Relaxed surfaces of CdAl2PoTe3 (Cm)

Miller indices refer to the conventional cell with roughly a = 8.4 Å, b = 8.4 Å, c = 7.5 Å, beta = 124.1°. A slab's termination, or an adsorbate's site, needn't be the most stable one. Unless it was free, the lattice is the bulk crystal's, which may come from another functional.

A (11-2) slab (8 Al, 4 Cd, 4 Po and 12 Te atoms), relaxed in r2SCAN+rVV10 with the first 12 atoms held:
28
Lattice="5.9348 0 0 -2.9708 10.8618 0 0 0 26.8675" pbc="T T F"
Al 0.022 9.088 10.905
Te 1.674 7.119 11.44
Cd 0.017 4.892 11.728
Po 1.746 2.637 11.939
Al 0.024 0.657 12.586
Te -1.637 9.27 12.927
Te 4.326 5.345 13.94
Al 3.012 3.108 14.28
Te 4.664 1.138 14.815
Cd 0.036 9.774 15.104
Po 1.766 7.518 15.314
Al 0.043 5.539 15.962
Te 1.591 6.402 6.946
Te 1.385 2.197 7.102
Al 0.391 4.356 7.87
Po -1.153 8.647 8.485
Cd 0.374 0.241 8.66
Al 2.952 6.706 9.122
Te 4.278 4.404 9.485
Te 4.302 0.494 10.539
Te 1.341 3.248 16.32
Te -1.587 10.247 17.382
Al 3.049 7.93 17.737
Cd 3.351 3.546 18.198
Te -1.175 5.966 18.25
Al 0.476 10.264 18.986
Po 4.451 1.625 19.862
Te 1.658 8.197 19.892

A (111) slab (8 Al, 4 Cd, 4 Po and 12 Te atoms), relaxed in r2SCAN+rVV10 with the first 12 atoms held:
28
Lattice="5.9348 0 0 2.9066 10.8089 0 0 0 26.9652" pbc="T T F"
Al 2.93 6.624 10.911
Te 7.214 8.585 11.437
Cd 5.932 0.006 11.787
Te 4.26 2.222 12.076
Al 5.919 4.179 12.613
Po 4.653 6.538 12.992
Te 4.562 10.306 13.973
Al 2.949 1.754 14.303
Te 1.298 3.715 14.829
Cd 2.923 5.945 15.178
Te 7.185 8.16 15.468
Al 2.91 10.118 16.005
Te 7.262 9.237 6.957
Te 4.512 2.689 7.067
Al 5.494 0.519 7.854
Te 4.166 7.019 8.618
Cd 5.543 4.585 8.681
Al 5.898 8.961 9.13
Po 1.705 0.573 9.497
Te 1.635 4.339 10.553
Po 4.676 1.697 16.423
Te 4.566 5.462 17.439
Al 5.885 7.772 17.785
Cd 2.564 1.312 18.264
Te 4.124 9.681 18.295
Al 2.527 5.407 19.08
Te 1.499 3.245 19.814
Po 7.232 7.515 20.078

A (001) slab (12 Al, 6 Cd, 6 Po and 18 Te atoms), relaxed in r2SCAN+rVV10 with the first 24 atoms held:
42
Lattice="5.9348 0 0 -0.0383 11.8694 0 0 0 32.9114" pbc="T T F"
Te 1.298 1.302 11.806
Te 1.279 7.237 11.806
Po 4.653 4.668 11.912
Po 4.634 10.603 11.912
Cd 2.923 2.933 13.367
Cd 2.904 8.867 13.367
Te 4.581 1.265 14.871
Te 1.251 4.585 14.871
Te 4.562 7.2 14.871
Te 1.231 10.52 14.871
Al 5.875 2.929 16.43
Al 2.91 5.884 16.43
Al 5.856 8.863 16.43
Al 2.89 11.819 16.43
Te 4.224 4.237 17.983
Te 4.205 10.172 17.983
Po 1.663 1.669 18.089
Po 1.644 7.603 18.089
Cd 5.849 5.868 19.544
Cd 5.83 11.802 19.544
Te 4.195 1.585 21.048
Te 1.572 4.201 21.048
Te 4.176 7.52 21.048
Te 1.553 10.135 21.048
Cd 5.872 11.846 8.356
Te 4.067 1.855 8.619
Te 1.489 4.427 8.555
Te 4.394 7.426 8.556
Te 1.817 10.005 8.621
Al 2.931 5.932 10.143
Al 2.951 0 10.242
Al 0.049 3.074 10.201
Al 5.843 8.761 10.202
Al 5.862 2.879 22.621
Al 2.806 5.98 22.646
Al 5.834 8.83 22.703
Al 2.898 11.688 22.659
Te 1.027 1.024 24.226
Po 4.805 4.824 24.331
Te 1.358 7.331 24.292
Po 4.325 10.29 24.411
Cd 2.909 2.874 24.552

A (221) slab (10 Al, 5 Cd, 5 Po and 15 Te atoms), relaxed in r2SCAN+rVV10 with the first 7 atoms held:
35
Lattice="5.9348 0 0 -0.1024 17.0877 0 0 0 23.2174" pbc="T T F"
Te 1.251 8.731 11.481
Po 1.644 13.143 11.522
Al 2.949 2.221 11.61
Cd 2.923 6.503 11.637
Al 2.91 10.757 11.619
Te 1.298 4.248 11.737
Te 1.553 17.032 11.735
Te 1.565 8.246 6.367
Po 1.751 0.077 6.788
Te 1.119 12.795 7.142
Te 1.324 4.089 7.236
Al 2.483 6.302 7.675
Cd 2.495 10.391 7.693
Al 2.486 14.95 7.749
Cd 0.241 0.176 9.221
Te 4.21 2.208 9.29
Po 4.622 6.669 9.283
Al 5.886 4.222 9.418
Te 4.541 10.504 9.546
Al 5.793 12.802 9.486
Te 4.319 14.958 9.564
Te 4.316 15.108 13.629
Al 5.887 0.178 13.744
Po 4.666 2.587 13.722
Al 5.852 8.751 13.819
Te 4.555 6.413 13.942
Te 4.153 10.748 13.945
Cd 0.143 12.801 14.036
Al 2.491 15.107 15.446
Cd 2.545 2.541 15.584
Al 2.508 6.662 15.559
Te 1.194 0.123 16.1
Po 1.297 8.926 16.095
Te 1.667 12.97 16.363
Te 1.556 4.711 16.826

A (001) slab (16 Al, 8 Cd, 8 Po and 24 Te atoms), relaxed in r2SCAN+rVV10 with the first 18 atoms held:
56
Lattice="5.9348 0 0 -0.0383 11.8694 0 0 0 39.0886" pbc="T T F"
Al 5.875 2.929 16.43
Al 2.91 5.884 16.43
Al 5.856 8.863 16.43
Al 2.89 11.819 16.43
Te 4.224 4.237 17.983
Te 4.205 10.172 17.983
Po 1.663 1.669 18.089
Po 1.644 7.603 18.089
Cd 5.849 5.868 19.544
Cd 5.83 11.802 19.544
Te 4.195 1.585 21.048
Te 1.572 4.201 21.048
Te 4.176 7.52 21.048
Te 1.553 10.135 21.048
Al 5.854 2.885 22.607
Al 2.866 5.864 22.607
Al 5.835 8.82 22.607
Al 2.847 11.798 22.607
Cd 5.884 11.853 8.235
Te 4.066 1.865 8.441
Te 1.479 4.463 8.362
Te 4.425 7.412 8.374
Te 1.837 10.007 8.456
Al 2.941 5.937 9.949
Al 0.011 3.153 10.015
Al 5.897 8.704 10.033
Al 2.963 0.01 10.079
Te 1.256 1.355 11.566
Te 1.345 7.206 11.669
Po 4.693 10.573 11.695
Po 4.599 4.704 11.772
Cd 2.916 2.93 13.24
Cd 2.919 8.878 13.242
Te 4.557 1.278 14.832
Te 1.262 4.563 14.839
Te 4.55 7.223 14.84
Te 1.255 10.506 14.832
Te 1.239 1.255 24.194
Te 1.231 7.178 24.2
Po 4.567 4.593 24.314
Po 4.561 10.518 24.307
Cd 2.832 2.881 25.837
Cd 2.854 8.781 25.834
Te 4.444 1.178 27.362
Te 1.217 10.468 27.353
Te 1.137 4.478 27.475
Te 4.54 7.153 27.453
Al 5.806 2.682 29.023
Al 2.852 5.807 28.982
Al 5.771 8.965 28.994
Al 2.814 11.754 29.058
Te 3.939 3.949 30.594
Te 4.293 10.278 30.642
Po 1.799 7.76 30.688
Po 1.332 1.317 30.771
Cd 5.835 5.801 30.869
